Relaxed surfaces of HfV2O7 (Pa-3)

Miller indices refer to the conventional cell with roughly a = 8.8 Å. A slab's termination, or an adsorbate's site, needn't be the most stable one. Unless it was free, the lattice is the bulk crystal's, which may come from another functional.

A (100) slab (8 Hf, 56 O and 16 V atoms), relaxed in r2SCAN:
80
Lattice="8.8744 0 0 0 8.8744 0 0 0 33.5656" pbc="T T F"
O 3.544 0.787 7.643
O 0.893 5.224 7.643
V 3.462 1.278 9.136
V 0.976 5.715 9.136
O 3.939 2.96 9.239
O 0.498 7.397 9.239
O 1.854 1.035 9.753
O 2.583 5.472 9.753
O 4.578 0.271 10.163
O 8.734 4.709 10.163
Hf 0.206 0.105 10.373
Hf 4.231 4.543 10.373
O 8.19 1.965 10.469
O 5.122 6.402 10.469
O 6.173 3.845 10.707
O 7.139 8.282 10.707
V 7.797 3.53 10.998
V 5.514 7.968 10.998
O 3.604 3.965 12.15
O 0.833 8.402 12.15
O 8.111 3.669 12.686
O 5.201 8.106 12.686
O 3.91 1.637 13.682
V 3.406 3.242 13.689
O 0.527 6.075 13.682
V 1.031 7.679 13.689
O 1.788 3.342 14.098
O 2.649 7.779 14.098
Hf 8.815 4.23 14.487
Hf 4.496 8.668 14.487
O 4.355 4.167 14.833
O 0.082 8.604 14.833
O 6.282 0.57 15.149
O 7.03 5.007 15.149
O 8.306 2.437 15.386
O 5.005 6.874 15.386
V 7.865 0.836 15.686
V 5.446 5.273 15.686
O 3.572 0.494 16.247
O 0.865 4.931 16.247
O 8.009 0.494 17.318
O 5.302 4.931 17.318
V 3.428 0.836 17.879
V 1.009 5.273 17.879
O 3.869 2.437 18.179
O 0.568 6.874 18.179
O 1.845 0.57 18.417
O 2.593 5.007 18.417
O 8.793 4.167 18.733
O 4.519 8.604 18.733
Hf 4.378 4.23 19.078
Hf 0.059 8.668 19.078
O 6.225 3.342 19.468
O 7.087 7.779 19.468
O 8.348 1.637 19.884
V 7.843 3.242 19.877
O 4.964 6.075 19.884
V 5.468 7.679 19.877
O 3.674 3.669 20.879
O 0.763 8.106 20.879
O 8.041 3.965 21.416
O 5.27 8.402 21.416
V 3.36 3.53 22.568
V 1.077 7.968 22.568
O 1.735 3.845 22.858
O 2.702 8.282 22.858
O 3.753 1.965 23.096
O 0.685 6.402 23.096
Hf 4.643 0.105 23.193
Hf 8.669 4.543 23.193
O 0.14 0.271 23.402
O 4.297 4.709 23.402
O 6.291 1.035 23.812
O 7.02 5.472 23.812
O 8.376 2.96 24.326
O 4.935 7.397 24.326
V 7.899 1.278 24.43
V 5.413 5.715 24.43
O 7.981 0.787 25.922
O 5.331 5.224 25.922
